Relaxed structures: I-42d CdGeAs2(110) on P-421m BaS3(100)

3 cells of CdGeAs2(110) on 5 of BaS3(100), with [1-11] along [010]; the film is strained by +3.9% and −3.4% in the plane and −0.4% along its normal. The learned potential PET-MAD placed the film on the substrate, for up to three pairs of terminations. DFT then relaxed up to 6 Å on each side of the interface, with the rest of the substrate held and the rest of the film rigid, and the same atoms of each slab alone.

The interface (66 As, 30 Ba, 33 Cd, 33 Ge and 90 S atoms), relaxed in r2SCAN+rVV10:
252
Lattice="0 6.8689 0 -20.819 0 0 0 0 57.6" pbc="T T F"
S -18.683 1.434 7.227
S -14.52 1.434 7.227
S -10.356 1.434 7.227
S -6.192 1.434 7.227
S -2.028 1.434 7.227
S -17.564 0.137 8.363
S -13.4 0.137 8.363
S -9.236 0.137 8.363
S -5.072 0.137 8.363
S -0.909 0.137 8.363
Ba -16.675 3.363 8.698
Ba -12.511 3.363 8.698
Ba -8.347 3.363 8.698
Ba -4.184 3.363 8.698
Ba -0.02 3.363 8.698
S -18.682 5.71 9.614
S -14.518 5.71 9.614
S -10.354 5.71 9.614
S -6.19 5.71 9.614
S -2.027 5.71 9.614
S -18.831 2.168 10.769
S -14.668 2.168 10.769
S -10.504 2.168 10.769
S -6.34 2.168 10.769
S -2.176 2.168 10.769
Ba -16.683 6.821 11.928
Ba -12.519 6.821 11.928
Ba -8.355 6.821 11.928
Ba -4.191 6.821 11.928
Ba -0.027 6.821 11.928
S -19.963 3.409 11.996
S -15.799 3.409 11.996
S -11.635 3.409 11.996
S -7.471 3.409 11.996
S -3.308 3.409 11.996
S -18.833 4.665 13.189
S -14.669 4.665 13.189
S -10.505 4.665 13.189
S -6.341 4.665 13.189
S -2.177 4.665 13.189
S -18.642 1.231 14.162
S -14.478 1.231 14.162
S -10.314 1.231 14.162
S -6.15 1.231 14.162
S -1.987 1.231 14.162
S -17.519 0 15.393
S -13.355 0 15.393
S -9.191 0 15.393
S -5.028 0 15.393
S -0.864 0 15.393
Ba -16.655 3.434 15.393
Ba -12.491 3.434 15.393
Ba -8.328 3.434 15.393
Ba -4.164 3.434 15.393
Ba 0 3.434 15.393
S -18.642 5.638 16.623
S -14.478 5.638 16.623
S -10.314 5.638 16.623
S -6.15 5.638 16.623
S -1.987 5.638 16.623
S -18.833 2.204 17.596
S -14.669 2.204 17.596
S -10.505 2.204 17.596
S -6.341 2.204 17.596
S -2.177 2.204 17.596
Ba -16.655 0 18.827
Ba -12.491 0 18.827
Ba -8.328 0 18.827
Ba -4.164 0 18.827
Ba 0 0 18.827
S -19.955 3.434 18.827
S -15.791 3.434 18.827
S -11.628 3.434 18.827
S -7.464 3.434 18.827
S -3.3 3.434 18.827
S -18.833 4.665 20.058
S -14.669 4.665 20.058
S -10.505 4.665 20.058
S -6.341 4.665 20.058
S -2.177 4.665 20.058
S -18.642 1.231 21.031
S -14.478 1.231 21.031
S -10.314 1.231 21.031
S -6.15 1.231 21.031
S -1.987 1.231 21.031
Ba -16.704 3.418 22.175
Ba -12.486 3.46 22.239
S -17.491 6.843 22.235
S -5.026 6.857 22.25
Ba -8.322 3.424 22.286
Ba -4.174 3.411 22.26
S -13.395 6.835 22.268
S -9.2 6.86 22.262
S -0.878 6.853 22.265
Ba -20.771 3.363 22.427
S -18.563 5.61 23.545
S -14.526 5.64 23.549
S -10.358 5.646 23.492
S -6.151 5.63 23.501
S -1.995 5.64 23.534
S -14.665 2.217 24.3
S -18.615 2.154 24.385
S -6.413 2.143 24.507
S -10.521 2.23 24.466
S -2.416 2.297 24.709
S -20.038 3.244 25.449
Ba -20.701 0.186 25.484
S -11.778 3.5 25.548
Ba -12.523 0.169 25.564
S -7.628 3.442 25.593
Ba -8.431 6.843 25.643
Ba -16.609 0.21 25.717
Ba -4.15 6.739 25.65
S -15.273 3.441 25.845
S -3.157 3.59 26.131
S -6.408 4.671 26.741
S -10.83 4.766 26.901
S -1.455 4.632 26.988
S -14.648 2.289 27.492
S -18.517 5.491 27.582
As -11.15 1.028 28.524
As -18.211 3.425 28.546
As -1.207 0.935 28.771
As -14.859 5.664 28.834
As -4.416 5.852 28.793
As -8.172 3.202 29.062
Ge -15.81 3.443 29.148
Ge -2.09 5.514 29.066
Cd -19.484 0.467 29.169
Cd -12.179 5.526 29.153
Cd -5.557 3.566 29.307
Ge -9.081 1.069 29.579
As -0.932 4.292 30.847
Cd -12.164 1.875 30.875
Ge -1.745 2.016 30.937
Cd -19.064 4.2 30.933
Ge -15.574 6.698 30.933
As -14.807 2.126 30.959
As -7.866 6.514 31.011
As -4.236 2.142 31.113
Cd -5.189 6.594 31.14
As -11.197 4.303 31.24
Ge -8.744 4.271 31.156
As -18.051 6.688 31.215
As -0.776 0.971 32.959
As -14.676 5.603 32.964
Ge -19.122 0.859 33.144
Ge -5.204 3.144 33.125
As -7.68 3.226 33.079
Ge -12.219 5.419 33.148
Cd -1.745 5.403 33.098
As -11.422 0.833 33.227
Cd -8.784 0.867 33.196
As -18.34 3.144 33.245
Cd -15.698 3.198 33.197
As -4.401 5.413 33.308
As -4.438 1.984 35.118
As -11.378 4.273 35.118
As -18.317 6.563 35.118
Cd -1.791 1.995 35.234
Cd -8.73 4.285 35.234
Cd -15.67 6.574 35.234
Ge -12.174 2.003 35.252
Ge -19.114 4.293 35.252
Ge -5.234 6.582 35.252
As -14.644 2.108 35.351
As -0.765 4.398 35.351
As -7.705 6.687 35.351
As -11.175 0.964 37.225
As -18.114 3.254 37.225
As -4.235 5.543 37.225
Cd -19.14 0.851 37.343
Ge -8.705 0.86 37.324
Ge -15.644 3.149 37.324
Cd -5.26 3.14 37.343
Cd -12.2 5.43 37.343
Ge -1.765 5.439 37.324
As -0.968 0.84 37.457
As -7.907 3.129 37.457
As -14.847 5.419 37.457
As -14.848 1.984 39.318
As -0.968 4.273 39.318
As -7.908 6.563 39.318
Cd -12.2 1.995 39.434
Cd -19.14 4.285 39.434
Cd -5.26 6.574 39.434
Ge -1.765 2.003 39.451
As -4.235 2.108 39.55
Ge -8.704 4.293 39.451
As -11.174 4.398 39.55
Ge -15.644 6.582 39.451
As -18.114 6.687 39.55
As -0.765 0.964 41.424
As -7.705 3.254 41.424
As -14.644 5.543 41.424
Ge -19.114 0.86 41.523
Cd -8.73 0.851 41.542
Cd -15.67 3.14 41.542
Ge -5.235 3.149 41.523
Ge -12.174 5.439 41.523
Cd -1.79 5.43 41.542
As -11.377 0.84 41.656
As -18.317 3.129 41.656
As -4.438 5.419 41.656
As -4.438 1.984 43.517
As -11.378 4.273 43.517
As -18.317 6.563 43.517
Ge -12.174 2.003 43.65
Cd -1.791 1.995 43.633
Ge -19.114 4.293 43.65
Cd -8.73 4.285 43.633
Cd -15.67 6.574 43.633
Ge -5.234 6.582 43.65
As -14.644 2.108 43.749
As -0.765 4.398 43.749
As -7.705 6.687 43.749
As -11.181 0.948 45.643
As -18.121 3.237 45.643
As -4.241 5.527 45.643
Cd -19.167 0.832 45.724
Ge -8.696 0.879 45.711
Cd -5.288 3.122 45.724
Ge -15.636 3.169 45.711
Cd -12.227 5.411 45.724
Ge -1.756 5.459 45.711
As -0.99 0.878 45.854
As -7.93 3.168 45.854
As -14.869 5.457 45.854
As -14.815 2.007 47.688
As -0.935 4.296 47.688
As -7.875 6.586 47.688
Cd -12.161 1.893 47.95
Ge -1.807 2.045 47.87
Cd -19.101 4.183 47.95
Ge -8.747 4.334 47.87
Cd -5.222 6.473 47.95
Ge -15.686 6.624 47.87
As -4.293 2.061 47.953
As -11.232 4.351 47.953
As -18.172 6.64 47.953
Ge -19.266 1.337 49.441
Ge -5.387 3.627 49.441
Ge -12.326 5.917 49.441
Cd -9.037 1.164 49.515
Cd -15.976 3.454 49.515
Cd -2.097 5.743 49.515
As -0.834 1.193 49.948
As -7.774 3.483 49.948
As -14.714 5.772 49.948
As -11.476 0.973 50.403
As -18.415 3.262 50.403
As -4.536 5.552 50.403

The strained slab of I-42d CdGeAs2(110) alone (66 As, 33 Cd and 33 Ge atoms), relaxed in r2SCAN+rVV10:
132
Lattice="0 6.8689 0 -20.819 0 0 0 0 35.84" pbc="T T F"
As -11.27 1.063 6.947
As -18.208 3.353 6.947
As -4.329 5.643 6.947
As -1.207 0.973 7.403
As -8.147 3.261 7.404
As -15.087 5.552 7.403
Ge -9.149 1.116 7.893
Cd -19.397 1.207 7.852
Ge -16.087 3.406 7.894
Cd -5.518 3.497 7.851
Ge -2.208 5.696 7.893
Cd -12.458 5.786 7.851
Cd -12.131 1.891 9.359
As -14.826 2.005 9.38
Cd -19.07 4.181 9.359
As -0.947 4.295 9.38
Cd -5.191 6.471 9.359
As -7.886 6.584 9.38
Ge -1.812 2.033 9.511
Ge -8.752 4.323 9.511
Ge -15.692 6.612 9.511
As -4.282 2.047 9.657
As -11.222 4.336 9.657
As -18.161 6.626 9.657
As -0.817 0.956 11.486
As -7.757 3.246 11.486
As -14.696 5.535 11.486
Ge -19.166 0.815 11.614
Cd -8.775 0.842 11.632
Cd -15.715 3.132 11.632
Ge -5.287 3.105 11.614
Ge -12.227 5.394 11.614
Cd -1.835 5.421 11.632
As -11.431 0.811 11.702
As -18.371 3.101 11.702
As -4.491 5.39 11.702
As -4.469 1.95 13.586
As -11.409 4.24 13.586
As -18.349 6.529 13.586
Ge -12.205 1.97 13.719
Cd -1.822 1.962 13.702
Ge -19.145 4.259 13.719
Cd -8.761 4.251 13.702
Cd -15.701 6.541 13.702
Ge -5.266 6.549 13.719
As -14.675 2.075 13.818
As -0.796 4.364 13.818
As -7.736 6.654 13.818
As -11.206 0.931 15.692
As -18.145 3.22 15.692
As -4.266 5.51 15.692
Cd -19.171 0.817 15.81
Ge -8.736 0.826 15.791
Ge -15.675 3.116 15.791
Cd -5.291 3.107 15.81
Cd -12.231 5.397 15.81
Ge -1.796 5.405 15.791
As -0.999 0.806 15.924
As -7.939 3.096 15.924
As -14.878 5.385 15.924
As -14.879 1.95 17.785
As -0.999 4.24 17.785
As -7.939 6.529 17.785
Cd -12.231 1.962 17.901
Ge -1.796 1.97 17.918
Cd -19.171 4.251 17.901
Ge -8.736 4.259 17.918
Ge -15.675 6.549 17.918
Cd -5.292 6.541 17.901
As -4.266 2.075 18.017
As -11.206 4.364 18.017
As -18.145 6.654 18.017
As -0.796 0.931 19.891
As -7.736 3.22 19.891
As -14.676 5.51 19.891
Ge -19.145 0.826 19.99
Cd -8.761 0.817 20.009
Cd -15.701 3.107 20.009
Ge -5.266 3.116 19.99
Ge -12.206 5.405 19.99
Cd -1.822 5.397 20.009
As -11.408 0.806 20.123
As -18.348 3.096 20.123
As -4.469 5.385 20.123
As -4.469 1.95 21.984
As -11.409 4.24 21.984
As -18.349 6.529 21.984
Ge -12.205 1.97 22.117
Cd -1.822 1.962 22.1
Ge -19.145 4.259 22.117
Cd -8.761 4.251 22.1
Cd -15.701 6.541 22.1
Ge -5.266 6.549 22.117
As -14.675 2.075 22.216
As -0.796 4.364 22.216
As -7.736 6.654 22.216
As -11.212 0.914 24.111
As -18.152 3.204 24.111
As -4.272 5.493 24.111
Cd -19.198 0.799 24.191
Ge -8.727 0.846 24.178
Ge -15.667 3.135 24.178
Cd -5.319 3.088 24.191
Cd -12.258 5.378 24.191
Ge -1.787 5.425 24.178
As -1.021 0.844 24.321
As -7.961 3.134 24.321
As -14.901 5.424 24.321
As -14.846 1.973 26.155
As -0.967 4.263 26.155
As -7.906 6.552 26.155
Ge -1.838 2.011 26.337
Ge -8.778 4.301 26.337
Ge -15.718 6.59 26.337
Cd -12.192 1.86 26.417
As -4.324 2.027 26.42
Cd -19.132 4.149 26.417
As -11.263 4.317 26.42
Cd -5.253 6.439 26.417
As -18.203 6.607 26.42
Ge -19.297 1.304 27.908
Ge -5.418 3.593 27.908
Ge -12.357 5.883 27.908
Cd -9.068 1.131 27.983
Cd -16.007 3.42 27.983
Cd -2.128 5.71 27.983
As -0.865 1.16 28.415
As -7.805 3.449 28.415
As -14.745 5.739 28.415
As -11.507 0.939 28.87
As -18.447 3.229 28.87
As -4.567 5.518 28.87
